Relaxed structures from a DFT study of Te at the Σ5 (210)[001] symmetric tilt grain boundary in fcc Ag

They can include metastable forms and reference structures, such as a clean host or a free molecule. Learned potentials proposed many of the starting structures, and made any amorphous part.

A periodic cell (Ag115Te), relaxed in r2SCAN with the first 14 atoms held:
116
Lattice="8.2101 0 0 0 9.1792 0 0 0 27.2499" pbc="T T T"
Ag 0.471 8.306 0.432
Ag 5.667 8.309 0.444
Ag 3.072 3.769 0.56
Ag 7.18 5.92 0.774
Ag 1.117 1.717 1.297
Ag 5.042 1.726 1.302
Ag 3.082 6.402 1.29
Ag 5.042 6.316 25.948
Ag 3.082 1.812 25.96
Ag 1.117 6.306 25.952
Ag 7.18 1.331 26.476
Ag 3.072 8.359 26.69
Ag 0.471 3.717 26.818
Ag 5.667 3.719 26.806
Ag 0.998 4.588 2.227
Ag 5.156 4.58 2.225
Ag 3.083 9.088 2.194
Ag 7.182 0.138 2.428
Ag 7.185 2.813 3.058
Ag 0.972 7.323 3.06
Ag 5.186 7.32 3.065
Ag 3.077 2.733 3.162
Ag 3.079 5.509 4.019
Ag 7.184 5.523 3.994
Ag 1.071 0.913 4.075
Ag 5.087 0.915 4.077
Ag 3.079 8.23 4.942
Ag 1.012 3.668 4.961
Ag 5.147 3.668 4.958
Ag 7.187 8.235 4.994
Ag 1.03 6.415 5.849
Ag 5.129 6.414 5.85
Ag 3.078 1.839 5.888
Ag 7.186 1.827 5.853
Ag 3.079 4.58 6.77
Ag 7.184 4.582 6.786
Ag 1.028 9.161 6.788
Ag 5.129 9.163 6.786
Ag 1.012 2.746 7.717
Ag 5.145 2.746 7.714
Ag 3.077 7.333 7.706
Ag 7.183 7.318 7.691
Ag 3.078 0.91 8.578
Ag 7.182 0.908 8.612
Ag 1.032 5.49 8.602
Ag 5.122 5.491 8.604
Ag 3.08 3.636 9.527
Ag 0.974 8.241 9.518
Ag 5.18 8.241 9.517
Ag 7.182 3.652 9.561
Ag 7.181 6.434 10.425
Ag 1.039 1.819 10.464
Ag 5.115 1.822 10.462
Ag 3.079 6.373 10.452
Ag 3.077 9.038 11.163
Ag 1.03 4.611 11.33
Ag 5.126 4.615 11.333
Ag 7.181 0.067 11.43
Ag 7.172 2.753 12.32
Ag 0.973 7.43 12.291
Ag 5.178 7.423 12.288
Te 3.077 3.322 12.922
Ag 7.185 5.417 13.024
Ag 4.654 0.837 13.149
Ag 1.517 0.838 13.157
Ag 7.189 0.798 14.211
Ag 1.447 5.529 14.199
Ag 4.716 5.534 14.203
Ag 3.081 7.854 14.369
Ag 7.184 7.338 14.941
Ag 0.904 2.828 14.994
Ag 5.253 2.83 14.99
Ag 7.188 4.679 15.854
Ag 1.071 9.163 15.872
Ag 5.092 9.16 15.868
Ag 3.08 4.489 16.112
Ag 3.081 1.777 16.743
Ag 7.184 1.835 16.828
Ag 1.063 6.452 16.796
Ag 5.099 6.451 16.799
Ag 0.982 3.667 17.742
Ag 5.18 3.668 17.738
Ag 3.081 8.243 17.68
Ag 7.186 8.255 17.687
Ag 1.037 0.904 18.624
Ag 5.123 0.905 18.62
Ag 7.185 5.524 18.649
Ag 3.081 5.529 18.687
Ag 3.081 2.751 19.52
Ag 1.018 7.349 19.548
Ag 5.144 7.352 19.546
Ag 7.185 2.734 19.552
Ag 3.081 0.004 20.467
Ag 7.185 0.002 20.459
Ag 1.028 4.586 20.464
Ag 5.133 4.587 20.462
Ag 1.034 1.834 21.386
Ag 5.126 1.834 21.385
Ag 3.079 6.442 21.369
Ag 7.186 6.432 21.415
Ag 7.186 3.654 22.248
Ag 3.078 3.648 22.295
Ag 1.014 8.269 22.295
Ag 5.147 8.271 22.294
Ag 3.079 0.926 23.227
Ag 7.183 0.939 23.25
Ag 1.07 5.509 23.175
Ag 5.087 5.51 23.172
Ag 3.077 7.327 24.09
Ag 0.971 2.738 24.183
Ag 5.187 2.735 24.178
Ag 7.185 7.411 24.21
Ag 7.181 4.728 24.819
Ag 0.999 0.003 25.025
Ag 5.155 9.177 25.027
Ag 3.082 4.5 25.052

A periodic cell (Ag115Te), relaxed in r2SCAN with the first 14 atoms held:
116
Lattice="8.2101 0 0 0 9.1792 0 0 0 27.2499" pbc="T T T"
Ag 0.471 8.306 0.432
Ag 5.667 8.309 0.444
Ag 3.072 3.769 0.56
Ag 7.18 5.92 0.774
Ag 1.117 1.717 1.297
Ag 5.042 1.726 1.302
Ag 3.082 6.402 1.29
Ag 5.042 6.316 25.948
Ag 3.082 1.812 25.96
Ag 1.117 6.306 25.952
Ag 7.18 1.331 26.476
Ag 3.072 8.359 26.69
Ag 0.471 3.717 26.818
Ag 5.667 3.719 26.806
Ag 0.999 4.588 2.22
Ag 5.155 4.583 2.216
Ag 3.081 9.087 2.195
Ag 7.182 0.13 2.439
Ag 7.187 2.812 3.05
Ag 0.971 7.327 3.058
Ag 5.188 7.323 3.066
Ag 3.074 2.731 3.164
Ag 3.081 5.514 4.011
Ag 7.181 5.529 3.98
Ag 1.073 0.907 4.079
Ag 5.084 0.913 4.081
Ag 1.016 3.673 4.949
Ag 5.146 3.672 4.935
Ag 3.081 8.23 4.952
Ag 7.182 8.236 5.018
Ag 7.192 1.823 5.838
Ag 1.028 6.421 5.831
Ag 3.07 1.831 5.897
Ag 5.13 6.422 5.854
Ag 3.087 4.587 6.751
Ag 7.176 4.592 6.753
Ag 1.032 9.152 6.807
Ag 5.123 9.16 6.804
Ag 1.016 2.742 7.695
Ag 5.141 2.74 7.658
Ag 3.076 7.32 7.716
Ag 7.184 7.318 7.737
Ag 1.026 5.498 8.55
Ag 3.071 0.897 8.619
Ag 7.187 0.899 8.599
Ag 5.127 5.505 8.62
Ag 3.111 3.66 9.48
Ag 7.147 3.666 9.486
Ag 5.129 8.23 9.542
Ag 1.026 8.208 9.572
Ag 5.136 1.874 10.379
Ag 1.017 1.783 10.466
Ag 3.024 6.413 10.494
Ag 7.23 6.408 10.508
Ag 1.026 4.481 11.162
Ag 7.26 9.149 11.314
Ag 3.004 9.162 11.324
Ag 5.128 4.641 11.412
Ag 3.075 2.849 12.25
Ag 7.184 2.865 12.259
Ag 5.105 7.289 12.261
Ag 1.037 7.772 12.796
Te 5.151 0.783 13.137
Ag 2.605 5.452 13.152
Ag 7.687 5.457 13.169
Ag 7.873 0.851 14.031
Ag 2.446 0.847 14.063
Ag 5.144 5.438 14.231
Ag 1.04 3.307 14.366
Ag 5.125 2.814 15.032
Ag 3.097 7.415 14.996
Ag 7.166 7.429 14.995
Ag 3.041 4.594 15.872
Ag 7.23 4.586 15.877
Ag 5.123 0.033 15.956
Ag 1.032 9.051 16.145
Ag 3.021 1.839 16.736
Ag 7.247 1.833 16.719
Ag 1.023 6.355 16.773
Ag 5.138 6.436 16.846
Ag 1.028 3.633 17.651
Ag 5.135 3.659 17.697
Ag 3.123 8.251 17.782
Ag 7.145 8.261 17.775
Ag 5.131 0.942 18.647
Ag 3.069 5.489 18.62
Ag 7.196 5.492 18.64
Ag 1.029 0.93 18.717
Ag 3.076 2.741 19.533
Ag 7.19 2.739 19.512
Ag 1.02 7.343 19.539
Ag 5.142 7.33 19.591
Ag 1.034 4.566 20.437
Ag 5.126 4.57 20.43
Ag 3.09 0.001 20.507
Ag 7.178 0.008 20.506
Ag 3.069 6.421 21.345
Ag 1.029 1.84 21.428
Ag 5.131 1.839 21.402
Ag 7.198 6.419 21.401
Ag 7.184 3.653 22.234
Ag 3.082 3.644 22.299
Ag 1.016 8.262 22.3
Ag 5.147 8.263 22.317
Ag 3.082 0.928 23.241
Ag 1.073 5.496 23.168
Ag 5.087 5.504 23.154
Ag 7.183 0.944 23.273
Ag 3.077 7.315 24.085
Ag 0.971 2.742 24.197
Ag 5.187 2.738 24.185
Ag 7.189 7.403 24.202
Ag 7.18 4.727 24.813
Ag 1.001 0 25.028
Ag 5.156 9.174 25.035
Ag 3.085 4.5 25.058

A periodic cell (Ag115Te), relaxed in r2SCAN with the first 14 atoms held:
116
Lattice="8.2101 0 0 0 9.1792 0 0 0 27.2499" pbc="T T T"
Ag 0.471 8.306 0.432
Ag 5.667 8.309 0.444
Ag 3.072 3.769 0.56
Ag 7.18 5.92 0.774
Ag 1.117 1.717 1.297
Ag 5.042 1.726 1.302
Ag 3.082 6.402 1.29
Ag 5.042 6.316 25.948
Ag 3.082 1.812 25.96
Ag 1.117 6.306 25.952
Ag 7.18 1.331 26.476
Ag 3.072 8.359 26.69
Ag 0.471 3.717 26.818
Ag 5.667 3.719 26.806
Ag 1.003 4.603 2.221
Ag 5.145 4.599 2.217
Ag 3.078 9.093 2.201
Ag 7.178 0.144 2.438
Ag 7.183 2.831 3.034
Ag 0.97 7.343 3.068
Ag 5.178 7.341 3.076
Ag 3.072 2.741 3.165
Ag 3.071 5.541 4.023
Ag 7.175 5.55 3.977
Ag 1.067 0.932 4.089
Ag 5.077 0.931 4.093
Ag 1.005 3.699 4.947
Ag 5.135 3.698 4.936
Ag 3.071 8.262 4.971
Ag 7.17 8.266 5.02
Ag 7.174 1.861 5.838
Ag 3.064 1.865 5.914
Ag 1.01 6.463 5.855
Ag 5.121 6.457 5.867
Ag 1.01 0.021 6.818
Ag 5.115 0.017 6.84
Ag 3.069 4.628 6.751
Ag 7.164 4.628 6.761
Ag 0.998 2.8 7.7
Ag 5.122 2.8 7.678
Ag 3.069 7.373 7.736
Ag 7.152 7.366 7.747
Ag 3.06 0.951 8.631
Ag 7.163 0.969 8.606
Ag 1.014 5.552 8.559
Ag 5.103 5.563 8.617
Ag 3.086 3.717 9.488
Ag 7.129 3.721 9.519
Ag 0.998 8.309 9.548
Ag 5.105 8.325 9.626
Ag 1.007 1.889 10.444
Ag 5.127 1.942 10.414
Ag 2.99 6.51 10.484
Te 7.234 6.564 11.036
Ag 1.045 4.513 11.207
Ag 2.971 0.1 11.353
Ag 7.279 0.212 11.407
Ag 5.007 4.668 11.393
Ag 3.058 2.817 12.313
Ag 7.095 2.997 12.441
Ag 4.754 7.451 12.533
Ag 5.155 0.933 12.979
Ag 1.107 7.901 13.007
Ag 2.773 5.423 13.14
Ag 0.018 5.343 13.622
Ag 2.692 0.784 14.12
Ag 7.682 0.883 14.11
Ag 5.391 5.33 14.131
Ag 1.147 3.045 14.689
Ag 5.17 2.739 14.974
Ag 3.193 7.35 15.003
Ag 7.116 7.448 14.956
Ag 5.145 0.047 15.803
Ag 3.161 4.586 15.848
Ag 7.216 4.48 16.011
Ag 1.055 9.021 16.058
Ag 3.062 1.819 16.738
Ag 1.037 6.313 16.675
Ag 7.258 1.774 16.779
Ag 5.188 6.402 16.805
Ag 1.089 3.611 17.684
Ag 5.136 3.611 17.724
Ag 3.147 8.219 17.738
Ag 7.17 8.221 17.746
Ag 5.144 0.888 18.617
Ag 3.094 5.475 18.593
Ag 1.064 0.887 18.679
Ag 7.221 5.471 18.662
Ag 3.101 2.708 19.544
Ag 7.208 2.711 19.519
Ag 1.044 7.308 19.507
Ag 5.158 7.303 19.568
Ag 1.062 4.55 20.439
Ag 5.135 4.554 20.442
Ag 3.104 9.153 20.486
Ag 7.197 9.16 20.477
Ag 3.085 6.406 21.334
Ag 1.041 1.814 21.408
Ag 5.15 1.811 21.394
Ag 7.207 6.402 21.405
Ag 7.197 3.635 22.228
Ag 3.095 3.623 22.301
Ag 1.027 8.246 22.283
Ag 5.157 8.246 22.299
Ag 3.089 0.911 23.234
Ag 1.087 5.484 23.167
Ag 5.09 5.493 23.163
Ag 7.192 0.927 23.262
Ag 3.08 7.311 24.077
Ag 0.975 2.729 24.19
Ag 5.196 2.724 24.182
Ag 7.194 7.395 24.197
Ag 7.185 4.715 24.807
Ag 1.003 9.172 25.022
Ag 5.16 9.168 25.029
Ag 3.087 4.493 25.056

A periodic cell (Ag115Te), relaxed in r2SCAN with the first 14 atoms held:
116
Lattice="8.2101 0 0 0 9.1792 0 0 0 27.2499" pbc="T T T"
Ag 0.471 8.306 0.432
Ag 5.667 8.309 0.444
Ag 3.072 3.769 0.56
Ag 7.18 5.92 0.774
Ag 1.117 1.717 1.297
Ag 5.042 1.726 1.302
Ag 3.082 6.402 1.29
Ag 5.042 6.316 25.948
Ag 3.082 1.812 25.96
Ag 1.117 6.306 25.952
Ag 7.18 1.331 26.476
Ag 3.072 8.359 26.69
Ag 0.471 3.717 26.818
Ag 5.667 3.719 26.806
Ag 1.006 4.603 2.222
Ag 5.16 4.593 2.215
Ag 3.088 9.095 2.199
Ag 7.189 0.141 2.437
Ag 7.198 2.826 3.046
Ag 0.983 7.346 3.07
Ag 5.195 7.335 3.071
Ag 3.085 2.74 3.163
Ag 3.092 5.532 4.013
Ag 7.196 5.552 3.986
Ag 1.079 0.93 4.088
Ag 5.107 0.933 4.096
Ag 1.028 3.696 4.949
Ag 5.163 3.699 4.936
Ag 3.102 8.261 4.953
Ag 7.196 8.268 5.028
Ag 3.095 1.865 5.897
Ag 7.206 1.859 5.86
Ag 1.051 6.463 5.852
Ag 5.149 6.457 5.863
Ag 1.06 0.016 6.817
Ag 5.144 0.017 6.841
Ag 3.111 4.621 6.759
Ag 7.2 4.633 6.752
Ag 1.044 2.8 7.701
Ag 5.162 2.798 7.675
Ag 3.122 7.369 7.721
Ag 7.199 7.368 7.753
Ag 7.207 0.949 8.614
Ag 3.107 0.961 8.623
Ag 1.059 5.553 8.555
Ag 5.159 5.564 8.621
Ag 3.14 3.714 9.512
Ag 7.179 3.721 9.488
Ag 1.069 8.3 9.548
Ag 5.163 8.321 9.627
Ag 1.051 1.889 10.438
Ag 5.147 1.935 10.408
Ag 7.271 6.507 10.491
Te 3.051 6.563 11.062
Ag 1.012 4.519 11.197
Ag 7.303 0.096 11.342
Ag 2.99 0.207 11.416
Ag 5.259 4.653 11.399
Ag 7.227 2.813 12.309
Ag 3.145 2.973 12.422
Ag 5.519 7.458 12.549
Ag 5.121 0.947 12.972
Ag 0.947 7.885 13.006
Ag 7.503 5.416 13.146
Ag 2.048 5.323 13.613
Ag 7.579 0.771 14.113
Ag 2.605 0.87 14.126
Ag 4.883 5.33 14.14
Ag 0.912 3.031 14.685
Ag 5.083 2.735 14.98
Ag 7.08 7.343 15.01
Ag 3.134 7.427 14.973
Ag 5.114 0.037 15.792
Ag 7.109 4.577 15.855
Ag 3.042 4.477 16.008
Ag 1.003 9.021 16.062
Ag 7.199 1.811 16.732
Ag 1.008 6.31 16.692
Ag 3.008 1.772 16.789
Ag 5.083 6.399 16.808
Ag 0.964 3.603 17.685
Ag 5.125 3.609 17.725
Ag 7.116 8.222 17.735
Ag 3.095 8.215 17.757
Ag 5.116 0.885 18.616
Ag 3.042 5.467 18.646
Ag 7.168 5.471 18.613
Ag 0.994 0.882 18.683
Ag 3.053 2.711 19.537
Ag 7.161 2.702 19.529
Ag 0.992 7.305 19.512
Ag 5.122 7.301 19.569
Ag 1.004 4.547 20.439
Ag 5.111 4.551 20.444
Ag 3.066 9.156 20.483
Ag 7.157 9.152 20.481
Ag 3.053 6.408 21.348
Ag 1.011 1.813 21.411
Ag 5.111 1.81 21.393
Ag 7.176 6.397 21.393
Ag 7.167 3.63 22.239
Ag 3.065 3.626 22.292
Ag 1 8.243 22.282
Ag 5.13 8.247 22.303
Ag 3.068 0.91 23.238
Ag 1.06 5.484 23.166
Ag 5.074 5.491 23.163
Ag 7.171 0.925 23.26
Ag 3.066 7.309 24.084
Ag 0.961 2.725 24.191
Ag 5.176 2.726 24.182
Ag 7.179 7.393 24.187
Ag 7.176 4.716 24.813
Ag 0.992 9.167 25.021
Ag 5.152 9.168 25.03
Ag 3.075 4.492 25.05

A slab (Ag116Te), relaxed in r2SCAN with the first 14 atoms held:
117
Lattice="8.2101 0 0 0 9.1792 0 0 0 39.11" pbc="T T F"
Ag 3.078 1.824 18.269
Ag 1.123 6.32 18.259
Ag 5.03 6.319 18.262
Ag 7.179 1.344 18.791
Ag 3.076 8.377 19.001
Ag 0.474 3.728 19.126
Ag 5.678 3.731 19.127
Ag 0.474 8.318 19.984
Ag 5.678 8.321 19.983
Ag 3.076 3.787 20.109
Ag 7.179 5.934 20.319
Ag 5.03 1.729 20.848
Ag 3.078 6.414 20.842
Ag 1.123 1.731 20.851
Te 5.127 8.275 5.329
Ag 3.128 0.968 6.414
Ag 7.133 0.964 6.412
Ag 5.132 5.578 6.401
Ag 1.025 2.701 7.233
Ag 5.132 2.881 7.235
Ag 3.05 7.373 7.238
Ag 7.215 7.373 7.231
Ag 3.02 4.598 8.049
Ag 1.027 0.013 8.11
Ag 7.242 4.601 8.053
Ag 5.129 0.063 8.221
Ag 1.024 6.441 8.952
Ag 3.067 1.891 9.074
Ag 7.194 1.89 9.07
Ag 5.135 6.44 9.079
Ag 1.027 3.725 9.959
Ag 5.13 3.713 9.972
Ag 3.054 8.29 9.985
Ag 7.208 8.293 9.98
Ag 1.028 0.953 10.932
Ag 5.128 0.954 10.906
Ag 3.06 5.543 10.85
Ag 7.201 5.54 10.868
Ag 3.075 2.787 11.814
Ag 7.188 2.783 11.801
Ag 1.018 7.37 11.818
Ag 5.139 7.382 11.8
Ag 1.03 4.621 12.714
Ag 5.124 4.625 12.698
Ag 3.078 0.037 12.756
Ag 7.182 0.038 12.751
Ag 3.08 6.459 13.615
Ag 1.026 1.871 13.695
Ag 5.131 1.867 13.677
Ag 7.18 6.454 13.665
Ag 7.181 3.688 14.519
Ag 3.078 3.676 14.574
Ag 1.016 8.292 14.577
Ag 5.139 8.289 14.57
Ag 5.085 5.527 15.45
Ag 3.076 0.952 15.524
Ag 7.18 0.962 15.547
Ag 1.066 5.531 15.45
Ag 3.077 7.34 16.377
Ag 0.965 2.758 16.486
Ag 5.184 2.76 16.478
Ag 7.179 7.42 16.477
Ag 7.18 4.744 17.117
Ag 0.995 0.01 17.324
Ag 5.153 0.01 17.315
Ag 3.074 4.51 17.343
Ag 0.995 4.598 21.791
Ag 5.153 4.594 21.793
Ag 3.075 9.097 21.765
Ag 7.18 0.15 21.995
Ag 7.181 2.827 22.628
Ag 0.966 7.341 22.629
Ag 5.187 7.341 22.627
Ag 3.076 2.748 22.732
Ag 3.078 5.532 23.587
Ag 7.18 5.542 23.565
Ag 1.069 0.93 23.657
Ag 5.085 0.933 23.655
Ag 1.014 3.691 24.539
Ag 5.14 3.69 24.547
Ag 3.078 8.253 24.532
Ag 7.182 8.264 24.589
Ag 7.183 1.853 25.436
Ag 1.026 6.443 25.425
Ag 5.131 6.446 25.432
Ag 3.079 1.86 25.488
Ag 1.032 0.017 26.393
Ag 5.125 0.019 26.392
Ag 3.079 4.617 26.356
Ag 7.184 4.617 26.361
Ag 1.019 2.773 27.302
Ag 5.139 2.774 27.307
Ag 3.075 7.362 27.292
Ag 7.188 7.359 27.306
Ag 3.071 0.941 28.244
Ag 7.192 0.94 28.227
Ag 1.028 5.534 28.207
Ag 5.129 5.528 28.211
Ag 3.064 3.708 29.126
Ag 7.2 3.71 29.132
Ag 5.131 8.301 29.136
Ag 1.027 8.306 29.153
Ag 5.138 1.872 30.031
Ag 3.085 6.477 30.028
Ag 7.179 6.476 30.032
Ag 1.025 1.843 30.12
Ag 3.029 0.015 31.048
Ag 7.238 0.017 31.041
Ag 1.03 4.574 31.016
Ag 5.133 4.614 30.997
Ag 3.096 2.788 31.851
Ag 7.172 2.788 31.858
Ag 1.028 7.34 31.851
Ag 5.133 7.394 31.893
Ag 5.135 0.963 32.635
Ag 3.087 5.559 32.654
Ag 7.18 5.555 32.656

A slab (Ag115Te), relaxed in r2SCAN with the first 14 atoms held:
116
Lattice="8.2101 0 0 0 9.1792 0 0 0 39.11" pbc="T T F"
Ag 3.078 1.824 18.269
Ag 1.123 6.32 18.259
Ag 5.03 6.319 18.262
Ag 7.179 1.344 18.791
Ag 3.076 8.377 19.001
Ag 0.474 3.728 19.126
Ag 5.678 3.731 19.127
Ag 0.474 8.318 19.984
Ag 5.678 8.321 19.983
Ag 3.076 3.787 20.109
Ag 7.179 5.934 20.319
Ag 5.03 1.729 20.848
Ag 3.078 6.414 20.842
Ag 1.123 1.731 20.851
Ag 3.088 0.965 6.454
Ag 7.179 0.962 6.451
Ag 5.135 5.549 6.472
Ag 5.133 2.801 7.216
Ag 1.028 2.746 7.259
Ag 3.097 7.374 7.258
Ag 7.171 7.375 7.252
Ag 5.133 0.022 8.111
Ag 3.03 4.602 8.064
Ag 7.236 4.604 8.07
Ag 1.03 9.16 8.092
Ag 1.025 6.43 8.989
Ag 3.085 1.884 9.08
Ag 7.178 1.883 9.077
Ag 5.137 6.457 9.078
Ag 1.027 3.713 9.955
Ag 5.131 3.707 9.975
Ag 3.065 8.294 9.984
Ag 7.199 8.297 9.977
Ag 1.028 0.941 10.903
Ag 5.129 0.935 10.899
Ag 3.071 5.528 10.867
Ag 7.191 5.527 10.883
Ag 3.075 2.77 11.817
Ag 7.189 2.766 11.803
Ag 1.019 7.36 11.808
Ag 5.138 7.36 11.803
Ag 7.183 0.025 12.749
Ag 1.032 4.602 12.715
Ag 5.125 4.606 12.72
Ag 3.079 0.024 12.754
Ag 3.079 6.447 13.622
Ag 1.026 1.85 13.685
Ag 5.131 1.855 13.676
Ag 7.183 6.44 13.675
Ag 7.181 3.672 14.52
Ag 3.078 3.661 14.578
Ag 1.014 8.277 14.573
Ag 5.14 8.277 14.563
Ag 3.079 0.941 15.522
Ag 7.179 0.951 15.545
Ag 1.07 5.518 15.453
Ag 5.084 5.521 15.456
Ag 3.076 7.337 16.379
Ag 0.965 2.751 16.481
Ag 5.188 2.752 16.483
Ag 7.182 7.415 16.481
Ag 7.18 4.738 17.116
Ag 0.995 0.01 17.32
Ag 5.154 0.004 17.317
Ag 3.075 4.507 17.344
Ag 0.996 4.604 21.787
Ag 5.153 4.594 21.8
Ag 3.077 9.098 21.768
Ag 7.18 0.149 21.995
Ag 7.182 2.828 22.625
Ag 0.967 7.345 22.631
Ag 5.187 7.339 22.624
Ag 3.076 2.75 22.73
Ag 3.079 5.535 23.591
Ag 7.179 5.545 23.57
Ag 1.07 0.933 23.655
Ag 5.085 0.934 23.654
Ag 1.015 3.697 24.533
Ag 5.141 3.689 24.55
Ag 3.082 8.256 24.532
Ag 7.18 8.265 24.589
Ag 7.184 1.854 25.435
Ag 1.027 6.447 25.424
Ag 5.13 6.452 25.436
Ag 3.078 1.86 25.487
Ag 1.03 0.01 26.391
Ag 5.126 0.02 26.395
Ag 3.076 4.612 26.36
Ag 7.185 4.613 26.363
Ag 1.019 2.765 27.293
Ag 5.138 2.767 27.316
Ag 3.067 7.363 27.297
Ag 7.196 7.358 27.311
Ag 3.071 0.928 28.244
Ag 7.191 0.929 28.225
Ag 1.028 5.526 28.2
Ag 5.128 5.527 28.188
Ag 3.062 3.696 29.131
Ag 7.2 3.699 29.137
Ag 5.131 8.284 29.135
Ag 1.025 8.31 29.177
Ag 5.136 1.867 30.019
Ag 3.082 6.466 30.02
Ag 7.179 6.464 30.024
Ag 1.022 1.839 30.113
Ag 3.034 0.005 31.047
Ag 7.226 0.005 31.04
Ag 1.027 4.519 31.034
Ag 5.131 4.657 30.958
Ag 1.025 7.315 31.833
Ag 3.119 2.778 31.869
Ag 7.142 2.78 31.876
Ag 5.13 7.375 31.94
Ag 3.077 5.539 32.64
Ag 7.185 5.535 32.643
Te 5.133 0.931 32.901

A slab (Ag116Te), relaxed in r2SCAN with the first 14 atoms held:
117
Lattice="8.2101 0 0 0 9.1792 0 0 0 39.11" pbc="T T F"
Ag 3.078 1.824 18.269
Ag 1.123 6.32 18.259
Ag 5.03 6.319 18.262
Ag 7.179 1.344 18.791
Ag 3.076 8.377 19.001
Ag 0.474 3.728 19.126
Ag 5.678 3.731 19.127
Ag 0.474 8.318 19.984
Ag 5.678 8.321 19.983
Ag 3.076 3.787 20.109
Ag 7.179 5.934 20.319
Ag 5.03 1.729 20.848
Ag 3.078 6.414 20.842
Ag 1.123 1.731 20.851
Ag 3.086 0.964 6.457
Ag 7.18 0.959 6.455
Ag 5.134 5.549 6.475
Ag 5.132 2.8 7.219
Ag 1.028 2.745 7.262
Ag 3.096 7.373 7.259
Ag 7.172 7.373 7.253
Ag 5.133 0.02 8.113
Ag 3.028 4.601 8.063
Ag 7.236 4.602 8.073
Ag 1.029 9.158 8.095
Ag 1.025 6.429 8.989
Ag 3.085 1.883 9.084
Ag 7.178 1.882 9.079
Ag 5.137 6.457 9.08
Ag 1.028 3.712 9.958
Ag 5.131 3.707 9.976
Ag 3.065 8.293 9.985
Ag 7.199 8.296 9.978
Ag 1.028 0.94 10.906
Ag 5.13 0.935 10.9
Ag 3.071 5.527 10.866
Ag 7.192 5.527 10.884
Ag 3.075 2.769 11.819
Ag 7.189 2.767 11.805
Ag 1.019 7.359 11.807
Ag 5.139 7.36 11.804
Ag 7.183 0.024 12.749
Ag 1.032 4.603 12.716
Ag 5.125 4.607 12.721
Ag 3.079 0.025 12.755
Ag 3.079 6.447 13.621
Ag 1.026 1.852 13.687
Ag 5.131 1.855 13.678
Ag 7.184 6.44 13.676
Ag 7.183 3.673 14.522
Ag 3.078 3.661 14.577
Ag 1.016 8.279 14.572
Ag 5.14 8.278 14.564
Ag 3.079 0.942 15.524
Ag 7.18 0.951 15.543
Ag 1.07 5.518 15.453
Ag 5.085 5.521 15.456
Ag 3.076 7.336 16.379
Ag 0.966 2.751 16.482
Ag 5.188 2.752 16.484
Ag 7.181 7.416 16.48
Ag 7.18 4.739 17.117
Ag 0.996 0.009 17.32
Ag 5.154 0.005 17.317
Ag 3.077 4.506 17.343
Ag 0.995 4.603 21.788
Ag 5.153 4.595 21.793
Ag 3.077 9.098 21.764
Ag 7.179 0.152 21.996
Ag 7.18 2.828 22.641
Ag 0.964 7.346 22.631
Ag 5.187 7.343 22.629
Ag 3.076 2.751 22.729
Ag 3.076 5.539 23.588
Ag 7.178 5.544 23.569
Ag 1.069 0.935 23.655
Ag 5.082 0.937 23.656
Ag 1.012 3.7 24.536
Ag 5.14 3.696 24.546
Ag 3.079 8.258 24.532
Ag 7.178 8.266 24.587
Ag 7.18 1.853 25.446
Ag 5.13 6.449 25.437
Ag 1.022 6.451 25.43
Ag 3.077 1.87 25.484
Ag 1.027 0.02 26.39
Ag 5.125 0.024 26.398
Ag 3.078 4.628 26.354
Ag 7.177 4.629 26.377
Ag 1.009 2.785 27.29
Ag 5.139 2.782 27.308
Ag 3.077 7.363 27.294
Ag 7.18 7.37 27.312
Ag 3.071 0.942 28.215
Ag 1.03 5.542 28.209
Ag 5.11 5.538 28.23
Ag 7.186 0.937 28.252
Ag 3.059 3.712 29.111
Ag 7.187 3.713 29.132
Ag 1.032 8.288 29.149
Ag 5.131 8.283 29.161
Ag 5.125 1.86 30.034
Ag 7.182 6.462 30.034
Ag 1.038 1.868 30.081
Ag 3.056 6.484 30.079
Ag 3.039 0.041 31.009
Ag 7.269 0.063 30.992
Ag 1.016 4.582 31
Ag 5.123 4.604 30.991
Ag 7.166 2.842 31.849
Ag 3.12 2.752 31.852
Ag 5.021 7.347 31.934
Ag 1.066 7.388 31.942
Ag 5.161 0.953 32.679
Ag 3.038 5.468 32.679
Ag 7.173 5.528 32.717
Te 7.104 8.19 33.69
